Relaxed surfaces of SnPd5InAu3 (C2/m)

Miller indices refer to the conventional cell with roughly a = 9.9 Å, b = 5.7 Å, c = 23.7 Å, beta = 98.0°. A slab's termination, or an adsorbate's site, needn't be the most stable one. Unless it was free, the lattice is the bulk crystal's, which may come from another functional.

A (001) slab (12 Au, 4 In, 20 Pd and 4 Sn atoms), relaxed in r2SCAN:
40
Lattice="5.6937 0 0 2.7624 4.9786 0 0 0 35.319" pbc="T T F"
Au 4.469 0.961 7.134
Au 3.008 3.441 7.134
Au 5.848 3.443 7.129
Au 1.622 0.955 7.154
In 3.036 1.787 9.596
Pd 5.903 1.805 9.574
Pd 4.442 4.286 9.574
Au 7.265 4.277 9.583
In 0.398 0.235 11.901
Pd 3.21 0.204 11.925
Pd 1.736 2.708 11.925
Au 4.569 2.69 11.892
Pd 1.861 1.096 14.23
Pd 4.712 1.097 14.212
Pd 3.245 3.588 14.212
Sn 6.12 3.603 14.259
Sn 3.268 1.924 16.505
Pd 6.118 1.928 16.516
Pd 4.654 4.414 16.516
Pd 7.511 4.422 16.523
Sn 0.468 0.275 18.814
Pd 3.311 0.271 18.803
Pd 1.844 2.764 18.803
Pd 4.68 2.756 18.797
Pd 1.875 1.104 21.089
Pd 4.718 1.103 21.107
Pd 3.253 3.59 21.107
Sn 6.072 3.575 21.06
In 3.337 1.965 23.418
Pd 6.219 1.996 23.394
Pd 4.762 4.47 23.394
Au 7.623 4.488 23.427
In 0.7 0.412 25.723
Pd 3.527 0.395 25.745
Pd 2.056 2.892 25.745
Au 4.927 2.901 25.736
Au 2.113 1.244 28.165
Au 4.961 1.238 28.185
Au 3.49 3.737 28.185
Au 6.344 3.735 28.19

A (001) slab with O added as an adsorbate (36 Au, 12 In, 1 O, 60 Pd and 12 Sn atoms), relaxed in r2SCAN with the first 60 atoms held:
121
Lattice="8.4561 4.9786 0 -0.1688 9.9572 0 0 0 35.319" pbc="T T F"
Au 1.622 0.955 5.904
Au 0.154 3.443 5.879
Au 3.008 3.441 5.884
Au 5.848 3.443 5.879
Au 1.537 5.94 5.884
Au 4.385 5.934 5.904
Au 7.231 5.94 5.884
Au 0.077 8.42 5.884
Au 2.916 8.421 5.879
Au 5.771 8.42 5.884
Au 4.3 10.918 5.884
Au 7.147 10.912 5.904
Pd 0.209 1.805 8.324
In 3.036 1.787 8.346
Au 1.571 4.277 8.333
Pd 4.442 4.286 8.324
Au 7.265 4.277 8.333
In 0.105 6.766 8.346
Pd 2.971 6.783 8.324
In 5.798 6.766 8.346
Pd 1.511 9.264 8.324
Au 4.334 9.256 8.333
Pd 7.204 9.264 8.324
Pd 5.734 11.762 8.324
Au 4.569 2.69 10.642
Au 1.637 7.668 10.642
Au 7.331 7.668 10.642
In 0.398 0.235 10.651
Pd 1.736 2.708 10.675
Pd 0.279 5.182 10.675
In 3.161 5.213 10.651
Pd 5.973 5.182 10.675
Pd 4.498 7.687 10.675
Pd 3.042 10.161 10.675
In 5.923 10.192 10.651
Pd 7.26 12.666 10.675
Pd 1.861 1.096 12.98
Sn 0.426 3.603 13.009
Pd 3.245 3.588 12.962
Sn 6.12 3.603 13.009
Pd 1.78 6.075 12.962
Pd 4.624 6.074 12.98
Pd 7.474 6.075 12.962
Pd 0.314 8.566 12.962
Sn 3.189 8.582 13.009
Pd 6.007 8.566 12.962
Pd 4.543 11.054 12.962
Pd 7.386 11.053 12.98
Pd 0.424 1.928 15.266
Sn 3.268 1.924 15.255
Pd 1.818 4.422 15.273
Pd 4.654 4.414 15.266
Pd 7.511 4.422 15.273
Sn 0.337 6.903 15.255
Pd 3.187 6.907 15.266
Sn 6.03 6.903 15.255
Pd 1.723 9.393 15.266
Pd 4.58 9.401 15.273
Pd 7.417 9.393 15.266
Pd 5.949 11.885 15.266
Pd 1.847 2.766 17.55
Pd 0.379 5.253 17.548
Pd 1.748 7.737 17.546
Pd 4.608 7.741 17.55
Pd 7.445 7.731 17.544
Pd 3.145 10.23 17.549
Pd 4.515 12.71 17.543
Sn 0.467 0.278 17.567
Sn 3.231 5.253 17.565
Pd 6.076 5.252 17.55
Sn 5.991 10.23 17.568
Pd 7.37 12.724 17.551
Pd 1.876 1.105 19.834
Sn 0.381 3.577 19.805
Sn 6.075 3.576 19.802
Pd 4.641 6.083 19.835
Sn 3.146 8.557 19.805
Pd 7.4 11.064 19.834
Pd 3.261 3.589 19.854
Pd 1.789 6.081 19.854
Pd 7.48 6.084 19.866
Pd 0.323 8.572 19.86
Pd 6.022 8.57 19.857
Pd 4.549 11.058 19.863
Pd 0.535 2.003 22.144
Pd 4.771 4.469 22.146
Pd 3.292 6.972 22.132
Pd 1.836 9.452 22.136
Pd 7.532 9.455 22.139
Pd 6.047 11.963 22.141
In 3.338 1.97 22.173
Au 1.94 4.484 22.172
Au 7.622 4.488 22.186
In 0.402 6.947 22.167
In 6.096 6.942 22.179
Au 4.697 9.458 22.183
Au 2.004 7.886 24.449
In 6.228 10.393 24.446
In 0.694 0.413 24.45
Pd 2.062 2.91 24.523
Au 4.929 2.924 24.518
Pd 0.602 5.374 24.465
In 3.488 5.388 24.476
Pd 6.28 5.377 24.522
Pd 4.813 7.868 24.521
Au 7.677 7.879 24.462
Pd 3.36 10.373 24.475
Pd 7.569 12.869 24.521
Au 2.028 6.222 26.844
Au 0.594 3.735 26.911
Au 7.735 6.216 26.886
Au 0.622 8.691 26.913
Au 3.405 8.759 26.923
Au 6.254 8.779 26.894
Au 1.913 11.165 26.879
Au 4.798 11.202 26.885
Au 7.674 11.179 26.897
Au 3.355 3.643 26.959
Au 4.896 6.388 26.951
Au 6.365 13.6 27.12
O 4.899 4.581 28.077

A (001) slab with O added as an adsorbate (36 Au, 12 In, 1 O, 60 Pd and 12 Sn atoms), relaxed in r2SCAN with the first 60 atoms held:
121
Lattice="8.4561 4.9786 0 -0.1688 9.9572 0 0 0 35.319" pbc="T T F"
Au 1.622 0.955 5.904
Au 0.154 3.443 5.879
Au 3.008 3.441 5.884
Au 5.848 3.443 5.879
Au 1.537 5.94 5.884
Au 4.385 5.934 5.904
Au 7.231 5.94 5.884
Au 0.077 8.42 5.884
Au 2.916 8.421 5.879
Au 5.771 8.42 5.884
Au 4.3 10.918 5.884
Au 7.147 10.912 5.904
Pd 0.209 1.805 8.324
In 3.036 1.787 8.346
Au 1.571 4.277 8.333
Pd 4.442 4.286 8.324
Au 7.265 4.277 8.333
In 0.105 6.766 8.346
Pd 2.971 6.783 8.324
In 5.798 6.766 8.346
Pd 1.511 9.264 8.324
Au 4.334 9.256 8.333
Pd 7.204 9.264 8.324
Pd 5.734 11.762 8.324
Au 4.569 2.69 10.642
Au 1.637 7.668 10.642
Au 7.331 7.668 10.642
In 0.398 0.235 10.651
Pd 1.736 2.708 10.675
Pd 0.279 5.182 10.675
In 3.161 5.213 10.651
Pd 5.973 5.182 10.675
Pd 4.498 7.687 10.675
Pd 3.042 10.161 10.675
In 5.923 10.192 10.651
Pd 7.26 12.666 10.675
Pd 1.861 1.096 12.98
Sn 0.426 3.603 13.009
Pd 3.245 3.588 12.962
Sn 6.12 3.603 13.009
Pd 1.78 6.075 12.962
Pd 4.624 6.074 12.98
Pd 7.474 6.075 12.962
Pd 0.314 8.566 12.962
Sn 3.189 8.582 13.009
Pd 6.007 8.566 12.962
Pd 4.543 11.054 12.962
Pd 7.386 11.053 12.98
Pd 0.424 1.928 15.266
Sn 3.268 1.924 15.255
Pd 1.818 4.422 15.273
Pd 4.654 4.414 15.266
Pd 7.511 4.422 15.273
Sn 0.337 6.903 15.255
Pd 3.187 6.907 15.266
Sn 6.03 6.903 15.255
Pd 1.723 9.393 15.266
Pd 4.58 9.401 15.273
Pd 7.417 9.393 15.266
Pd 5.949 11.885 15.266
Pd 4.679 2.756 17.542
Pd 0.383 5.252 17.548
Pd 6.075 5.252 17.549
Pd 1.749 7.736 17.545
Pd 4.608 7.742 17.549
Pd 7.443 7.735 17.545
Pd 3.142 10.23 17.549
Pd 7.37 12.72 17.55
Sn 0.467 0.274 17.568
Pd 1.844 2.761 17.55
Sn 3.23 5.253 17.563
Sn 5.992 10.232 17.563
Sn 0.383 3.576 19.804
Sn 6.078 3.58 19.798
Pd 4.64 6.088 19.834
Sn 3.143 8.559 19.804
Pd 1.71 11.06 19.841
Pd 7.408 11.057 19.834
Pd 3.258 3.592 19.852
Pd 1.791 6.085 19.855
Pd 7.484 6.083 19.859
Pd 0.322 8.569 19.861
Pd 6.018 8.57 19.856
Pd 4.556 11.066 19.851
Pd 0.526 1.997 22.146
Pd 4.769 4.476 22.128
Pd 3.28 6.98 22.138
Pd 1.831 9.447 22.149
Pd 7.526 9.438 22.139
Pd 6.061 11.956 22.126
In 3.334 1.962 22.164
Au 1.933 4.481 22.166
Au 7.627 4.491 22.185
In 0.408 6.947 22.168
In 6.105 6.943 22.168
Au 4.686 9.474 22.167
Au 4.943 2.909 24.448
In 3.467 5.396 24.433
In 6.233 10.371 24.433
In 0.706 0.416 24.521
Pd 2.064 2.876 24.495
Pd 0.599 5.366 24.461
Pd 6.312 5.387 24.505
Au 1.983 7.892 24.502
Pd 4.814 7.877 24.46
Au 7.694 7.861 24.501
Pd 3.348 10.366 24.496
Pd 7.605 12.863 24.505
Au 0.657 3.739 26.908
Au 3.522 3.764 26.868
Au 2.036 6.175 26.886
Au 4.834 6.243 26.863
Au 3.421 8.714 26.909
Au 6.22 8.739 26.885
Au 4.833 11.207 26.868
Au 7.638 11.153 26.864
Au 6.179 13.692 26.894
Au 2.067 11.271 26.995
Au 7.575 6.31 27.065
Au 0.571 8.537 27.072
O 0.515 10.358 28.172

A (001) slab with O2H added as an adsorbate (36 Au, 1 H, 12 In, 2 O, 60 Pd and 12 Sn atoms), relaxed in r2SCAN with the first 60 atoms held:
123
Lattice="8.4561 4.9786 0 -0.1688 9.9572 0 0 0 35.319" pbc="T T F"
Au 1.622 0.955 5.904
Au 0.154 3.443 5.879
Au 3.008 3.441 5.884
Au 5.848 3.443 5.879
Au 1.537 5.94 5.884
Au 4.385 5.934 5.904
Au 7.231 5.94 5.884
Au 0.077 8.42 5.884
Au 2.916 8.421 5.879
Au 5.771 8.42 5.884
Au 4.3 10.918 5.884
Au 7.147 10.912 5.904
Pd 0.209 1.805 8.324
In 3.036 1.787 8.346
Au 1.571 4.277 8.333
Pd 4.442 4.286 8.324
Au 7.265 4.277 8.333
In 0.105 6.766 8.346
Pd 2.971 6.783 8.324
In 5.798 6.766 8.346
Pd 1.511 9.264 8.324
Au 4.334 9.256 8.333
Pd 7.204 9.264 8.324
Pd 5.734 11.762 8.324
Au 4.569 2.69 10.642
Au 1.637 7.668 10.642
Au 7.331 7.668 10.642
In 0.398 0.235 10.651
Pd 1.736 2.708 10.675
Pd 0.279 5.182 10.675
In 3.161 5.213 10.651
Pd 5.973 5.182 10.675
Pd 4.498 7.687 10.675
Pd 3.042 10.161 10.675
In 5.923 10.192 10.651
Pd 7.26 12.666 10.675
Pd 1.861 1.096 12.98
Sn 0.426 3.603 13.009
Pd 3.245 3.588 12.962
Sn 6.12 3.603 13.009
Pd 1.78 6.075 12.962
Pd 4.624 6.074 12.98
Pd 7.474 6.075 12.962
Pd 0.314 8.566 12.962
Sn 3.189 8.582 13.009
Pd 6.007 8.566 12.962
Pd 4.543 11.054 12.962
Pd 7.386 11.053 12.98
Pd 0.424 1.928 15.266
Sn 3.268 1.924 15.255
Pd 1.818 4.422 15.273
Pd 4.654 4.414 15.266
Pd 7.511 4.422 15.273
Sn 0.337 6.903 15.255
Pd 3.187 6.907 15.266
Sn 6.03 6.903 15.255
Pd 1.723 9.393 15.266
Pd 4.58 9.401 15.273
Pd 7.417 9.393 15.266
Pd 5.949 11.885 15.266
Pd 1.848 2.765 17.55
Pd 0.384 5.252 17.549
Pd 6.078 5.252 17.55
Pd 1.752 7.733 17.543
Pd 4.609 7.742 17.55
Pd 7.442 7.738 17.546
Pd 3.145 10.231 17.549
Pd 4.514 12.713 17.544
Pd 7.371 12.719 17.547
Sn 0.469 0.275 17.566
Sn 3.234 5.252 17.566
Sn 5.993 10.231 17.567
Pd 1.882 1.108 19.835
Sn 0.385 3.581 19.8
Sn 6.081 3.58 19.803
Pd 4.644 6.082 19.838
Sn 3.149 8.558 19.803
Pd 7.406 11.061 19.836
Pd 3.267 3.589 19.861
Pd 1.795 6.085 19.856
Pd 7.486 6.089 19.856
Pd 0.327 8.572 19.854
Pd 6.012 8.57 19.867
Pd 4.556 11.063 19.862
Pd 0.533 2.004 22.139
Pd 3.299 6.98 22.133
Pd 7.53 9.438 22.137
Pd 1.835 9.455 22.133
Pd 6.06 11.96 22.135
In 3.339 1.965 22.176
Au 1.942 4.484 22.169
Pd 4.781 4.481 22.151
Au 7.631 4.498 22.174
In 0.411 6.941 22.16
In 6.113 6.946 22.178
Au 4.688 9.479 22.192
In 0.716 0.43 24.478
Pd 2.067 2.895 24.508
Pd 0.607 5.377 24.469
In 3.477 5.391 24.455
Pd 6.33 5.381 24.532
Au 2.014 7.879 24.455
Pd 4.829 7.868 24.482
Au 7.704 7.881 24.504
Pd 3.348 10.36 24.526
In 6.236 10.369 24.453
Pd 7.585 12.849 24.472
Au 4.771 12.859 24.471
Au 0.572 8.635 26.841
Au 3.503 3.731 26.898
Au 0.658 3.824 26.878
Au 2.06 6.22 26.922
Au 4.877 6.21 26.898
Au 7.673 6.183 26.934
Au 3.436 8.677 26.94
Au 6.249 8.714 26.91
Au 2.01 11.159 26.913
Au 4.807 11.176 26.922
Au 7.626 11.194 26.903
Au 6.175 13.648 26.931
O 0.671 1.279 28.708
O 0.766 2.613 29.274
H 8.375 7.656 29.739

A (001) slab with O2H added as an adsorbate (36 Au, 1 H, 12 In, 2 O, 60 Pd and 12 Sn atoms), relaxed in r2SCAN with the first 60 atoms held:
123
Lattice="8.4561 4.9786 0 -0.1688 9.9572 0 0 0 35.319" pbc="T T F"
Au 1.622 0.955 5.904
Au 0.154 3.443 5.879
Au 3.008 3.441 5.884
Au 5.848 3.443 5.879
Au 1.537 5.94 5.884
Au 4.385 5.934 5.904
Au 7.231 5.94 5.884
Au 0.077 8.42 5.884
Au 2.916 8.421 5.879
Au 5.771 8.42 5.884
Au 4.3 10.918 5.884
Au 7.147 10.912 5.904
Pd 0.209 1.805 8.324
In 3.036 1.787 8.346
Au 1.571 4.277 8.333
Pd 4.442 4.286 8.324
Au 7.265 4.277 8.333
In 0.105 6.766 8.346
Pd 2.971 6.783 8.324
In 5.798 6.766 8.346
Pd 1.511 9.264 8.324
Au 4.334 9.256 8.333
Pd 7.204 9.264 8.324
Pd 5.734 11.762 8.324
Au 4.569 2.69 10.642
Au 1.637 7.668 10.642
Au 7.331 7.668 10.642
In 0.398 0.235 10.651
Pd 1.736 2.708 10.675
Pd 0.279 5.182 10.675
In 3.161 5.213 10.651
Pd 5.973 5.182 10.675
Pd 4.498 7.687 10.675
Pd 3.042 10.161 10.675
In 5.923 10.192 10.651
Pd 7.26 12.666 10.675
Pd 1.861 1.096 12.98
Sn 0.426 3.603 13.009
Pd 3.245 3.588 12.962
Sn 6.12 3.603 13.009
Pd 1.78 6.075 12.962
Pd 4.624 6.074 12.98
Pd 7.474 6.075 12.962
Pd 0.314 8.566 12.962
Sn 3.189 8.582 13.009
Pd 6.007 8.566 12.962
Pd 4.543 11.054 12.962
Pd 7.386 11.053 12.98
Pd 0.424 1.928 15.266
Sn 3.268 1.924 15.255
Pd 1.818 4.422 15.273
Pd 4.654 4.414 15.266
Pd 7.511 4.422 15.273
Sn 0.337 6.903 15.255
Pd 3.187 6.907 15.266
Sn 6.03 6.903 15.255
Pd 1.723 9.393 15.266
Pd 4.58 9.401 15.273
Pd 7.417 9.393 15.266
Pd 5.949 11.885 15.266
Pd 1.848 2.766 17.549
Pd 4.681 2.758 17.543
Pd 0.381 5.253 17.549
Pd 6.074 5.253 17.546
Pd 1.752 7.731 17.545
Pd 4.61 7.745 17.549
Pd 7.443 7.737 17.542
Pd 3.146 10.231 17.548
Pd 7.372 12.721 17.55
Sn 0.469 0.275 17.564
Sn 3.231 5.255 17.566
Sn 5.993 10.235 17.565
Pd 1.883 1.108 19.832
Sn 0.386 3.579 19.8
Sn 6.081 3.581 19.801
Pd 4.643 6.086 19.836
Sn 3.147 8.557 19.8
Pd 7.406 11.062 19.841
Pd 3.262 3.595 19.862
Pd 1.789 6.076 19.863
Pd 7.488 6.083 19.85
Pd 0.331 8.569 19.854
Pd 6.023 8.573 19.857
Pd 4.558 11.071 19.858
Pd 0.53 1.998 22.132
Pd 4.776 4.479 22.141
Pd 3.284 6.983 22.133
Pd 7.534 9.448 22.142
Pd 1.838 9.454 22.136
Pd 6.067 11.965 22.146
In 3.336 1.968 22.168
Au 1.938 4.479 22.187
In 6.106 6.948 22.158
In 0.412 6.951 22.169
Au 4.693 9.479 22.167
Au 7.465 14.448 22.171
In 0.711 0.42 24.483
Pd 2.057 2.879 24.52
Au 4.933 2.909 24.466
Pd 0.596 5.383 24.477
In 3.463 5.399 24.452
Pd 6.293 5.381 24.484
Au 1.995 7.888 24.484
Pd 4.824 7.875 24.46
Au 7.692 7.89 24.472
Pd 3.361 10.364 24.492
In 6.228 10.381 24.452
Pd 7.605 12.877 24.522
Au 2.127 1.309 26.9
Au 0.623 3.772 26.921
Au 3.475 3.763 26.914
Au 6.306 3.758 26.911
Au 2.016 6.216 26.912
Au 4.827 6.238 26.897
Au 7.615 6.293 26.855
Au 0.527 8.671 26.916
Au 3.441 8.71 26.872
Au 6.228 8.762 26.92
Au 4.79 11.219 26.908
Au 7.62 11.208 26.893
O 1.139 9.994 28.699
O 0.156 0.776 29.201
H 8.136 5.058 29.677
